Relaxed crystal structures

Mg12TeS11 (Pmmm), relaxed in r2SCAN:
{"group": "Pmmm", "cell": {"a": 3.728, "b": 11.196, "c": 10.551}, "sites": [["Te", "1a", 0, 0, 0], ["S", "1c", 0, 0, 0.5], ["S", "2m", 0, 0.3395, 0], ["S", "2n", 0, 0.3368, 0.5], ["S", "4v", 0.5, 0.1711, 0.2558], ["S", "2t", 0.5, 0.5, 0.2493], ["Mg", "2q", 0, 0, 0.2635], ["Mg", "4u", 0, 0.3343, 0.2544], ["Mg", "2o", 0.5, 0.1867, 0], ["Mg", "2p", 0.5, 0.1717, 0.5], ["Mg", "1f", 0.5, 0.5, 0], ["Mg", "1h", 0.5, 0.5, 0.5]]}

Mg12TeS11 (Cmmm), relaxed in r2SCAN:
{"group": "Cmmm", "cell": {"a": 7.453, "b": 10.545, "c": 11.202}, "sites": [["Te", "2a", 0, 0, 0], ["S", "2b", 0.5, 0, 0], ["S", "4k", 0, 0, 0.3381], ["S", "4l", 0, 0.5, 0.338], ["S", "8m", 0.25, 0.25, 0.1714], ["S", "4f", 0.25, 0.25, 0.5], ["Mg", "4i", 0, 0.2639, 0], ["Mg", "8n", 0, 0.2468, 0.3344], ["Mg", "8o", 0.2598, 0, 0.1791], ["Mg", "4h", 0.2463, 0, 0.5]]}

Mg25Te2S23 (Immm), relaxed in r2SCAN:
{"group": "Immm", "cell": {"a": 3.728, "b": 18.935, "c": 26.371}, "sites": [["Mg", "2a", 0, 0, 0], ["Mg", "4g", 0, 0.2093, 0], ["Mg", "4g", 0, 0.3805, 0], ["Mg", "4i", 0, 0, 0.2041], ["Mg", "4i", 0, 0, 0.4066], ["Mg", "8l", 0, 0.2013, 0.2013], ["Mg", "8l", 0, 0.2017, 0.3943], ["Mg", "8l", 0, 0.4006, 0.1984], ["Mg", "8l", 0, 0.4015, 0.3914], ["Te", "4h", 0, 0.3963, 0.5], ["S", "4h", 0, 0.201, 0.5], ["S", "2d", 0.5, 0, 0.5], ["S", "4i", 0, 0, 0.1058], ["S", "4i", 0, 0, 0.303], ["S", "8l", 0, 0.2011, 0.1029], ["S", "8l", 0, 0.3955, 0.1017], ["S", "8l", 0, 0.2003, 0.2983], ["S", "8l", 0, 0.3998, 0.2963]]}

Mg25Te2S23 (Immm), relaxed in r2SCAN:
{"group": "Immm", "cell": {"a": 3.731, "b": 18.652, "c": 26.333}, "sites": [["Mg", "2a", 0, 0, 0], ["Mg", "4g", 0, 0.2176, 0], ["Mg", "4g", 0, 0.4044, 0], ["Mg", "4i", 0, 0, 0.2019], ["Mg", "4i", 0, 0, 0.3991], ["Mg", "8l", 0, 0.2016, 0.2008], ["Mg", "8l", 0, 0.1993, 0.3975], ["Mg", "8l", 0, 0.4002, 0.1994], ["Mg", "8l", 0, 0.4001, 0.3927], ["Te", "4h", 0, 0.3932, 0.5], ["S", "4h", 0, 0.1921, 0.5], ["S", "2c", 0.5, 0.5, 0], ["S", "4i", 0, 0, 0.1049], ["S", "4i", 0, 0, 0.3005], ["S", "8l", 0, 0.2035, 0.1028], ["S", "8l", 0, 0.4009, 0.1002], ["S", "8l", 0, 0.1988, 0.2992], ["S", "8l", 0, 0.3991, 0.2974]]}

Mg12TeS11 (P21/m), relaxed in r2SCAN:
{"group": "P2_1/m", "cell": {"a": 14.922, "b": 3.727, "c": 15.823, "beta": 90.05}, "sites": [["Te", "2e", 0.0643, 0.25, 0.0856], ["S", "2e", 0.3193, 0.25, 0.0836], ["S", "2e", 0.5615, 0.25, 0.0841], ["S", "2e", 0.8027, 0.25, 0.0893], ["S", "2e", 0.0629, 0.25, 0.4194], ["S", "2e", 0.3154, 0.25, 0.419], ["S", "2e", 0.5613, 0.25, 0.4171], ["S", "2e", 0.81, 0.25, 0.4189], ["S", "2e", 0.0662, 0.25, 0.7429], ["S", "2e", 0.3156, 0.25, 0.7467], ["S", "2e", 0.5619, 0.25, 0.749], ["S", "2e", 0.8072, 0.25, 0.7432], ["Mg", "2e", 0.0648, 0.25, 0.261], ["Mg", "2e", 0.3143, 0.25, 0.2548], ["Mg", "2e", 0.5614, 0.25, 0.2526], ["Mg", "2e", 0.8091, 0.25, 0.2553], ["Mg", "2e", 0.0648, 0.25, 0.5816], ["Mg", "2e", 0.3148, 0.25, 0.5824], ["Mg", "2e", 0.5616, 0.25, 0.5823], ["Mg", "2e", 0.809, 0.25, 0.5816], ["Mg", "2e", 0.0799, 0.25, 0.9046], ["Mg", "2e", 0.3174, 0.25, 0.9128], ["Mg", "2e", 0.5589, 0.25, 0.9151], ["Mg", "2e", 0.7964, 0.25, 0.9121]]}

Mg15TeSe2S12 (Imm2), relaxed in r2SCAN:
{"group": "Imm2", "cell": {"a": 3.744, "b": 18.727, "c": 15.882}, "sites": [["Te", "2a", 0, 0, 0.9981], ["S", "2a", 0, 0, 0.3386], ["S", "2a", 0, 0, 0.6637], ["S", "4d", 0, 0.2049, -0.0015], ["S", "4d", 0, 0.2012, 0.3355], ["S", "4d", 0, 0.199, 0.6645], ["S", "4d", 0, 0.4008, 0.001], ["S", "4d", 0, 0.3973, 0.3272], ["Se", "4d", 0, 0.3967, 0.6701], ["Mg", "2a", 0, 0, 0.1775], ["Mg", "2a", 0, 0, 0.5002], ["Mg", "2a", 0, 0, 0.823], ["Mg", "4d", 0, 0.2049, 0.1686], ["Mg", "4d", 0, 0.1975, 0.4991], ["Mg", "4d", 0, 0.2005, 0.831], ["Mg", "4d", 0, 0.3995, 0.1655], ["Mg", "4d", 0, 0.3875, 0.4942], ["Mg", "4d", 0, 0.3986, 0.838]]}

Mg12TeS11 (P2/m), relaxed in r2SCAN:
{"group": "P2/m", "cell": {"a": 6.461, "b": 3.729, "c": 18.25, "beta": 89.98}, "sites": [["Te", "1a", 0, 0, 0], ["S", "1e", 0.5, 0.5, 0], ["S", "2m", 0.3371, 0, 0.1735], ["S", "2n", 0.8297, 0.5, 0.1726], ["S", "2m", 0.667, 0, 0.3377], ["S", "2n", 0.1667, 0.5, 0.3354], ["S", "1c", 0, 0, 0.5], ["S", "1h", 0.5, 0.5, 0.5], ["Mg", "2m", 0.6498, 0, 0.0876], ["Mg", "2n", 0.1833, 0.5, 0.0942], ["Mg", "2m", -0.0065, 0, 0.2532], ["Mg", "2n", 0.5065, 0.5, 0.2563], ["Mg", "2m", 0.3325, 0, 0.418], ["Mg", "2n", 0.8344, 0.5, 0.4186]]}

Mg13TeS12 (C2/m), relaxed in r2SCAN:
{"group": "C2/m", "cell": {"a": 12.326, "b": 3.723, "c": 21.483, "beta": 105.09}, "sites": [["Te", "2a", 0, 0, 0], ["S", "4i", 0.3119, 0, 0.0848], ["S", "4i", 0.6186, 0, 0.162], ["S", "4i", 0.9247, 0, 0.2367], ["S", "4i", 0.2326, 0, 0.3122], ["S", "4i", 0.5393, 0, 0.387], ["S", "4i", 0.8466, 0, 0.4625], ["Mg", "4i", 0.6721, 0, 0.0506], ["Mg", "4i", 0.965, 0, 0.1261], ["Mg", "4i", 0.2706, 0, 0.1983], ["Mg", "4i", 0.5796, 0, 0.2745], ["Mg", "4i", 0.8857, 0, 0.3497], ["Mg", "4i", 0.1929, 0, 0.4248], ["Mg", "2d", 0, 0.5, 0.5]]}

Mg13TeS12 (C2/m), relaxed in r2SCAN:
{"group": "C2/m", "cell": {"a": 12.335, "b": 3.724, "c": 42.872, "beta": 105.1}, "sites": [["S", "2a", 0, 0, 0], ["Te", "4i", 0.3114, 0, 0.0423], ["S", "4i", 0.6222, 0, 0.0844], ["S", "4i", 0.9306, 0, 0.1238], ["S", "4i", 0.2358, 0, 0.1606], ["S", "4i", 0.5441, 0, 0.1989], ["S", "4i", 0.8505, 0, 0.2362], ["S", "4i", 0.1579, 0, 0.2741], ["S", "4i", 0.4647, 0, 0.3116], ["S", "4i", 0.7719, 0, 0.3493], ["S", "4i", 0.0789, 0, 0.387], ["S", "4i", 0.3859, 0, 0.4247], ["S", "4i", 0.693, 0, 0.4623], ["S", "2c", 0, 0, 0.5], ["Mg", "4i", 0.6373, 0, 0.021], ["Mg", "4i", 0.9805, 0, 0.0675], ["Mg", "4i", 0.2774, 0, 0.1052], ["Mg", "4i", 0.5818, 0, 0.1418], ["Mg", "4i", 0.8909, 0, 0.1799], ["Mg", "4i", 0.1969, 0, 0.2175], ["Mg", "4i", 0.5044, 0, 0.2552], ["Mg", "4i", 0.8112, 0, 0.2928], ["Mg", "4i", 0.1184, 0, 0.3305], ["Mg", "4i", 0.4253, 0, 0.3682], ["Mg", "4i", 0.7324, 0, 0.4058], ["Mg", "4i", 0.0394, 0, 0.4435], ["Mg", "4i", 0.3465, 0, 0.4812]]}
